Relaxed structures: P-6m2 NbN(10-10) on Pm-3m LaMg(110)

8 cells of NbN(10-10) on 3 of LaMg(110), with [0001] along [1-10]; the film is strained by +0.8% and −2.4% in the plane and +0.4% along its normal. The learned potential PET-MAD placed the film on the substrate, for up to three pairs of terminations. DFT then relaxed up to 6 Å on each side of the interface, with the rest of the substrate held and the rest of the film rigid, and the same atoms of each slab alone.

The strained slab of P-6m2 NbN(10-10) alone (40 N and 40 Nb atoms), relaxed in r2SCAN+rVV10:
80
Lattice="0 5.6052 0 -11.8903 0 0 0 0 24" pbc="T T F"
N -9.934 1.633 6.546
N -6.961 1.633 6.546
N -3.989 1.633 6.546
N -1.016 1.633 6.546
N -9.934 4.435 6.546
N -6.961 4.435 6.546
N -3.989 4.435 6.546
N -1.016 4.435 6.546
Nb -11.42 0.232 7.157
Nb -8.447 0.232 7.157
Nb -5.475 0.232 7.157
Nb -2.502 0.232 7.157
Nb -11.42 3.034 7.157
Nb -8.447 3.034 7.157
Nb -5.475 3.034 7.157
Nb -2.502 3.034 7.157
N -11.419 1.633 8.917
N -8.447 1.633 8.917
N -5.474 1.633 8.917
N -2.501 1.633 8.917
N -11.419 4.435 8.917
N -8.447 4.435 8.917
N -5.474 4.435 8.917
N -2.501 4.435 8.917
Nb -9.933 0.232 9.771
Nb -6.96 0.232 9.771
Nb -3.988 0.232 9.771
Nb -1.015 0.232 9.771
Nb -9.933 3.034 9.771
Nb -6.96 3.034 9.771
Nb -3.988 3.034 9.771
Nb -1.015 3.034 9.771
N -9.931 1.633 11.493
N -6.959 1.633 11.493
N -3.986 1.633 11.493
N -1.014 1.633 11.493
N -9.931 4.435 11.493
N -6.959 4.435 11.493
N -3.986 4.435 11.493
N -1.014 4.435 11.493
Nb -11.421 0.232 12.346
Nb -8.448 0.232 12.346
Nb -5.476 0.232 12.346
Nb -2.503 0.232 12.346
Nb -11.421 3.034 12.346
Nb -8.448 3.034 12.346
Nb -5.476 3.034 12.346
Nb -2.503 3.034 12.346
N -11.422 1.633 14.059
N -8.449 1.633 14.059
N -5.477 1.633 14.059
N -2.504 1.633 14.059
N -11.422 4.436 14.059
N -8.449 4.436 14.059
N -5.477 4.436 14.059
N -2.504 4.436 14.059
Nb -9.936 0.232 14.918
Nb -6.963 0.232 14.918
Nb -3.99 0.232 14.918
Nb -1.018 0.232 14.918
Nb -9.936 3.035 14.918
Nb -6.963 3.035 14.918
Nb -3.99 3.035 14.918
Nb -1.018 3.035 14.918
N -9.935 1.633 16.611
N -6.962 1.633 16.611
N -3.99 1.633 16.611
N -1.017 1.633 16.611
N -9.935 4.435 16.611
N -6.962 4.435 16.611
N -3.99 4.435 16.611
N -1.017 4.435 16.611
Nb -11.421 0.236 17.461
Nb -8.448 0.236 17.461
Nb -5.476 0.236 17.461
Nb -2.503 0.236 17.461
Nb -11.421 3.038 17.461
Nb -8.448 3.038 17.461
Nb -5.476 3.038 17.461
Nb -2.503 3.038 17.461
